Relaxed structures: Fm-3m Rh(111) on I-42m V3S(110)

5 cells of Rh(111) on 1 of V3S(110), with [1-21] along [001]; the film is strained by −1.1% and −2.7% in the plane and +1.2% along its normal. The learned potential PET-MAD placed the film on the substrate, for up to three pairs of terminations. DFT then relaxed up to 6 Å on each side of the interface, with the rest of the substrate held and the rest of the film rigid, and the same atoms of each slab alone.

The interface (30 Rh, 8 S and 24 V atoms), relaxed in r2SCAN+rVV10:
62
Lattice="4.5212 0 0 2.2606 6.6343 0 0 0 38.4" pbc="T T F"
V 5.488 6.63 6.964
S 4.582 1.863 7.096
S 2.325 4.764 7.092
V 2.299 2.426 7.264
V 4.562 4.202 7.269
V 3.44 6.63 8.06
V 3.38 1.239 9.304
V 1.056 2.585 9.314
V 3.315 4.04 9.32
V 5.641 5.39 9.305
V 3.487 6.633 10.534
S 4.536 1.897 11.252
S 2.277 4.738 11.258
V 2.261 2.373 11.661
V 4.521 4.261 11.661
V 3.428 0 11.944
V 1.167 0 13.266
V 4.52 2.361 13.565
V 2.26 4.271 13.567
S 2.263 1.921 14.002
S 4.523 4.712 14.002
V 5.678 6.632 14.729
V 1.05 1.196 15.89
V 3.403 2.667 15.894
V 5.662 3.963 15.895
V 3.311 5.434 15.891
V 5.719 6.632 17.245
S 2.236 1.99 17.744
S 4.496 4.64 17.746
V 4.521 2.376 18.439
V 2.258 4.254 18.437
V 3.43 6.633 18.51
Rh 5.582 6.627 20.033
Rh 1.036 1.313 20.58
Rh 3.266 2.658 20.557
Rh 5.527 3.965 20.554
Rh 3.298 5.306 20.58
Rh 2.519 1.312 22.737
Rh 4.78 5.309 22.738
Rh 2.492 6.627 22.747
Rh 4.753 2.645 22.798
Rh 2.491 3.976 22.798
Rh 4.014 1.312 24.968
Rh 1.75 2.637 24.961
Rh 4.011 3.982 24.966
Rh 6.274 5.304 24.969
Rh 4.014 6.626 24.956
Rh 1.013 1.316 27.179
Rh 3.274 2.643 27.179
Rh 5.535 3.97 27.179
Rh 3.274 5.297 27.179
Rh 5.535 6.623 27.179
Rh 2.524 1.309 29.364
Rh 4.785 2.635 29.364
Rh 2.524 3.962 29.364
Rh 4.785 5.289 29.364
Rh 2.524 6.616 29.364
Rh 4.039 1.31 31.535
Rh 1.778 2.637 31.535
Rh 4.039 3.964 31.535
Rh 6.3 5.291 31.535
Rh 4.039 6.618 31.535

The slab of I-42m V3S(110) alone (8 S and 24 V atoms), relaxed in r2SCAN+rVV10:
32
Lattice="4.5212 0 0 2.2606 6.6343 0 0 0 25.6" pbc="T T F"
V 5.488 6.63 7.154
S 4.582 1.863 7.286
S 2.325 4.764 7.282
V 2.299 2.426 7.454
V 4.562 4.202 7.459
V 3.44 6.63 8.25
V 3.38 1.239 9.494
V 1.056 2.585 9.504
V 3.315 4.04 9.511
V 5.641 5.39 9.495
V 3.487 6.633 10.724
S 4.536 1.897 11.442
S 2.277 4.738 11.448
V 2.261 2.373 11.851
V 4.521 4.261 11.851
V 3.428 0 12.134
V 1.167 0 13.456
V 4.525 2.371 13.759
V 2.265 4.264 13.761
S 2.269 1.902 14.203
S 4.53 4.732 14.206
V 3.451 0 14.914
V 1.073 1.226 16.128
V 3.341 2.6 16.15
V 3.334 5.41 16.13
V 5.603 4.031 16.15
V 3.397 0.001 17.402
S 2.272 1.878 18.319
V 4.499 2.435 18.276
V 2.24 4.197 18.275
S 4.535 4.756 18.317
V 3.215 6.633 18.398

The strained slab of Fm-3m Rh(111) alone (30 Rh atoms), relaxed in r2SCAN+rVV10:
30
Lattice="4.5212 0 0 2.2606 6.6343 0 0 0 24" pbc="T T F"
Rh 0.971 1.319 6.534
Rh 3.232 2.644 6.534
Rh 5.492 3.972 6.534
Rh 3.231 5.298 6.534
Rh 5.492 6.625 6.534
Rh 2.486 1.316 8.703
Rh 4.746 2.643 8.704
Rh 2.486 3.97 8.704
Rh 4.747 5.296 8.703
Rh 2.486 6.623 8.704
Rh 4.001 1.317 10.891
Rh 1.74 2.645 10.89
Rh 4.001 3.971 10.89
Rh 6.262 5.298 10.89
Rh 4.001 6.625 10.889
Rh 0.997 1.318 13.11
Rh 3.257 2.645 13.11
Rh 5.518 3.972 13.11
Rh 3.257 5.299 13.11
Rh 5.518 6.625 13.11
Rh 2.508 1.311 15.295
Rh 4.768 2.637 15.295
Rh 2.508 3.964 15.295
Rh 4.768 5.291 15.295
Rh 2.508 6.618 15.295
Rh 4.022 1.312 17.466
Rh 1.762 2.639 17.466
Rh 4.022 3.966 17.466
Rh 6.283 5.293 17.466
Rh 4.023 6.62 17.466
